Relaxed crystal structures

V5Ge3 (P63/mcm), relaxed in r2SCAN:
{"group": "P6_3/mcm", "cell": {"a": 7.296, "c": 4.973}, "sites": [["V", "4d", "1/3", "2/3", 0], ["V", "6g", 0.2503, 0, 0.25], ["Ge", "6g", 0.6103, 0, 0.25]]}
